Relaxed surfaces of Cs2Te2S (Pnma)

Miller indices refer to the conventional cell with roughly a = 16.4 Å, b = 10.8 Å, c = 4.5 Å. A slab's termination, or an adsorbate's site, needn't be the most stable one. Unless it was free, the lattice is the bulk crystal's, which may come from another functional.

A (011) slab (24 Cs, 12 S and 24 Te atoms), relaxed in r2SCAN:
60
Lattice="11.7749 0 0 0 16.3631 0 0 0 28.2742" pbc="T T F"
Te 9.448 9.944 8.174
Te 3.56 14.601 8.174
Cs 6.093 1.616 8.426
Cs 0.205 6.566 8.426
Cs 5.779 9.953 8.802
Cs 11.667 14.591 8.802
S 3.098 0.117 9.594
S 8.985 8.064 9.594
Te 8.825 12.213 9.622
Te 2.938 12.332 9.622
Te 8.824 3.934 9.835
Te 2.936 4.248 9.835
S 2.902 8.285 10.127
S 8.789 16.26 10.127
Cs 0.14 1.877 10.909
Cs 6.028 6.305 10.909
Cs 11.737 10.044 11.183
Cs 5.849 14.501 11.183
Te 8.175 1.802 11.507
Te 2.288 6.379 11.507
Te 7.688 9.983 12.455
Te 1.801 14.562 12.455
Cs 4.127 1.852 12.677
Cs 10.014 6.33 12.677
Cs 3.936 9.987 13.07
Cs 9.823 14.558 13.07
S 1.215 0.11 13.842
S 7.103 8.072 13.842
Te 6.967 12.176 14.035
Te 1.079 12.369 14.035
Te 6.959 3.994 14.24
Te 1.072 4.187 14.24
S 0.936 8.292 14.432
S 6.823 16.253 14.432
Cs 9.99 1.805 15.204
Cs 4.103 6.376 15.204
Cs 9.799 10.033 15.597
Cs 3.912 14.511 15.597
Te 6.238 1.802 15.819
Te 0.35 6.38 15.819
Te 5.751 9.984 16.767
Te 11.638 14.561 16.767
Cs 2.189 1.863 17.091
Cs 8.077 6.319 17.091
Cs 2.011 10.058 17.365
Cs 7.898 14.486 17.365
S 11.024 0.103 18.147
S 5.137 8.078 18.147
Te 5.102 12.115 18.439
Te 10.99 12.43 18.439
Te 5.101 4.032 18.652
Te 10.988 4.15 18.652
S 10.828 8.299 18.68
S 4.941 16.246 18.68
Cs 8.147 1.772 19.472
Cs 2.259 6.41 19.472
Cs 7.833 9.797 19.848
Cs 1.946 14.748 19.848
Te 4.478 1.762 20.1
Te 10.366 6.419 20.1

A (011) slab (24 Cs, 12 S and 24 Te atoms), relaxed in r2SCAN with the first 28 atoms held:
60
Lattice="11.7749 0 0 0 16.3631 0 0 0 29.1921" pbc="T T F"
S 3.046 0.121 12.21
S 8.933 8.061 12.21
Te 8.852 12.154 12.398
Te 2.964 12.391 12.398
Te 8.811 3.972 12.492
Te 2.923 4.209 12.492
S 2.842 8.302 12.68
S 8.729 16.242 12.68
Cs 0.083 1.818 13.534
Cs 5.97 6.363 13.534
Cs 11.693 10 13.913
Cs 5.805 14.545 13.913
Te 8.117 1.776 14.09
Te 2.229 6.405 14.09
Te 7.677 9.958 15.102
Te 1.79 14.587 15.102
Cs 4.101 1.818 15.279
Cs 9.989 6.363 15.279
Cs 3.937 10 15.658
Cs 9.824 14.545 15.658
S 1.178 0.121 16.512
S 7.065 8.061 16.512
Te 6.983 12.154 16.7
Te 1.096 12.391 16.7
Te 6.943 3.972 16.794
Te 1.055 4.209 16.794
S 0.973 8.302 16.982
S 6.861 16.242 16.982
Te 10.344 3.792 8.112
Te 4.457 4.39 8.112
Cs 1.677 1.784 8.605
Cs 7.564 6.397 8.605
S 4.758 8.462 8.579
S 10.645 16.082 8.579
Cs 1.869 9.754 9.536
Cs 7.756 14.791 9.536
Te 9.903 1.663 9.83
Te 4.016 6.519 9.83
Cs 5.943 2.19 10.867
Cs 0.055 5.991 10.867
Te 9.503 9.946 10.852
Te 3.615 14.598 10.852
Cs 5.83 9.88 11.483
Cs 11.718 14.665 11.483
Cs 9.964 1.698 17.71
Cs 4.077 6.483 17.71
Te 6.291 1.765 18.34
Te 0.404 6.417 18.34
Cs 9.851 10.372 18.325
Cs 3.964 14.173 18.325
Te 5.891 9.844 19.363
Te 0.004 14.701 19.363
Cs 2.151 1.572 19.656
Cs 8.038 6.609 19.656
S 11.036 0.281 20.613
S 5.149 7.901 20.613
Cs 2.343 9.966 20.587
Cs 8.23 14.579 20.587
Te 5.45 11.973 21.08
Te 11.337 12.571 21.08

A (201) slab (24 Cs, 12 S and 24 Te atoms), relaxed in r2SCAN:
60
Lattice="10.8005 0 0 0 18.8611 0 0 0 27.8973" pbc="T T F"
Te 8.1 13.477 8.319
Te 2.7 18.658 8.438
S 8.1 11.145 8.845
Te 2.7 6.523 9.014
Te 2.7 15.961 9.031
S 8.1 1.55 9.117
Cs 0.348 3.396 9.362
Cs 5.052 3.396 9.362
Cs 5.864 8.519 9.769
Cs 10.337 8.519 9.769
Cs 0.478 12.7 9.922
Cs 4.922 12.7 9.922
Cs 5.896 17.84 10.167
Cs 10.305 17.84 10.167
S 2.7 0.927 10.573
Te 8.1 14.744 10.798
Te 8.1 5.237 10.858
S 2.7 10.002 11.105
Te 8.1 2.465 11.346
Te 2.7 7.584 11.585
Te 8.1 11.355 12.292
S 8.1 8.926 12.541
Te 2.7 16.514 12.525
Te 2.7 13.732 12.822
Te 2.7 4.26 12.938
S 8.1 18.052 13.057
Cs 0.503 1.129 13.644
Cs 4.897 1.129 13.644
Cs 5.924 6.204 13.887
Cs 10.277 6.204 13.887
Cs 0.523 10.325 14.011
Cs 4.877 10.325 14.011
Cs 5.904 15.4 14.254
Cs 10.297 15.4 14.254
S 2.7 17.337 14.841
Te 8.1 12.268 14.959
Te 8.1 2.797 15.075
Te 8.1 0.014 15.372
S 2.7 7.602 15.357
Te 2.7 5.173 15.606
Te 8.1 8.944 16.312
Te 2.7 14.064 16.551
S 8.1 6.527 16.792
Te 2.7 11.291 17.039
Te 2.7 1.785 17.099
S 8.1 15.602 17.324
Cs 0.496 17.55 17.731
Cs 4.904 17.55 17.731
Cs 5.878 3.828 17.975
Cs 10.323 3.828 17.975
Cs 0.464 8.009 18.129
Cs 4.937 8.009 18.129
Cs 5.749 13.132 18.535
Cs 10.452 13.132 18.535
S 2.7 14.979 18.78
Te 8.1 0.567 18.866
Te 8.1 10.005 18.883
S 2.7 5.384 19.052
Te 8.1 16.732 19.459
Te 2.7 3.051 19.578

A (101) slab (24 Cs, 12 S and 24 Te atoms), relaxed in r2SCAN:
60
Lattice="10.8005 0 0 0 17.022 0 0 0 29.7419" pbc="T T F"
Te 2.7 5.556 8.26
Cs 5.63 7.94 8.473
Cs 10.571 7.94 8.473
Te 2.7 16.225 9.344
Cs 0.352 2.681 9.379
Cs 5.048 2.681 9.379
S 8.1 0.863 9.58
S 2.7 9.343 9.586
Te 8.1 11.057 10.163
Te 8.1 4.885 10.296
Te 2.7 13.636 10.279
Te 2.7 7.126 10.583
S 8.1 8.762 10.909
Cs 5.9 15.613 11.177
Cs 10.301 15.613 11.177
S 2.7 0.667 11.275
Te 8.1 2.331 11.494
Cs 0.523 10.553 12.048
Cs 4.877 10.553 12.048
Te 8.1 12.658 12.426
Te 2.7 4.292 12.801
Cs 5.913 6.463 13.048
Cs 10.287 6.463 13.048
Te 2.7 14.875 13.716
S 2.7 8.237 14.012
S 8.1 16.554 13.953
Cs 0.472 1.479 14.09
Cs 4.928 1.479 14.09
Te 8.1 9.717 14.738
Te 2.7 12.246 14.671
Te 2.7 6.013 15.004
Te 8.1 3.484 15.071
S 8.1 7.492 15.73
Cs 5.872 14.251 15.652
Cs 10.329 14.251 15.652
S 2.7 16.198 15.789
Te 8.1 0.855 16.026
Cs 0.513 9.267 16.694
Cs 4.887 9.267 16.694
Te 8.1 11.438 16.941
Te 2.7 3.072 17.316
Cs 5.923 5.177 17.694
Cs 10.278 5.177 17.694
Te 2.7 13.399 18.248
S 8.1 15.063 18.467
Cs 0.5 0.116 18.565
Cs 4.901 0.116 18.565
S 2.7 6.968 18.833
Te 8.1 8.604 19.159
Te 2.7 10.845 19.446
Te 8.1 2.094 19.463
Te 2.7 4.673 19.579
S 8.1 6.387 20.156
S 2.7 14.867 20.162
Cs 5.753 13.049 20.363
Cs 10.448 13.049 20.363
Te 8.1 16.527 20.398
Cs 0.23 7.79 21.269
Cs 5.17 7.79 21.269
Te 8.1 10.174 21.482

A (001) slab (24 Cs, 12 S and 24 Te atoms), relaxed in r2SCAN:
60
Lattice="10.8005 0 0 0 16.3631 0 0 0 30.8641" pbc="T T F"
Cs 0.239 1.624 8.147
Cs 5.161 1.624 8.147
Te 8.1 3.958 8.563
Te 2.7 14.67 8.904
S 8.1 16.313 8.867
S 2.7 0.283 10.307
Cs 5.724 6.492 10.294
Cs 10.476 6.492 10.294
Te 8.1 1.841 10.4
Te 2.7 12.469 10.548
Te 2.7 4.074 10.648
S 2.7 8.132 11.026
Cs 5.858 14.598 10.976
Cs 10.343 14.598 10.976
Te 8.1 9.934 11.208
Te 2.7 6.209 12.472
S 8.1 7.971 12.597
Te 8.1 12.108 12.923
Cs 0.524 1.9 12.959
Cs 4.876 1.9 12.959
Cs 0.549 9.99 13.076
Cs 4.851 9.99 13.076
Te 8.1 3.989 13.299
S 8.1 16.244 13.404
Te 2.7 14.633 13.593
Te 8.1 1.751 14.97
S 2.7 0.105 15.211
Cs 5.844 6.422 15.183
Cs 10.357 6.422 15.183
Te 2.7 12.345 15.181
Te 2.7 4.163 15.683
S 2.7 8.286 15.654
Cs 5.844 14.604 15.681
Cs 10.357 14.604 15.681
Te 8.1 9.932 15.894
Te 2.7 6.451 17.271
S 8.1 8.062 17.46
Te 8.1 12.171 17.565
Cs 0.549 1.808 17.788
Cs 4.851 1.808 17.788
Te 8.1 3.926 17.941
Cs 0.524 10.082 17.905
Cs 4.876 10.082 17.905
S 8.1 16.153 18.267
Te 2.7 14.391 18.393
Te 8.1 1.752 19.656
S 2.7 16.313 19.839
Cs 5.858 6.417 19.888
Cs 10.343 6.417 19.888
Te 2.7 12.256 20.216
Te 2.7 4.287 20.316
Te 8.1 10.023 20.464
S 2.7 8.465 20.558
Cs 5.724 14.674 20.57
Cs 10.476 14.674 20.57
Te 2.7 6.489 21.96
S 8.1 8.131 21.997
Te 8.1 12.14 22.302
Cs 0.239 9.806 22.717
Cs 5.161 9.806 22.717
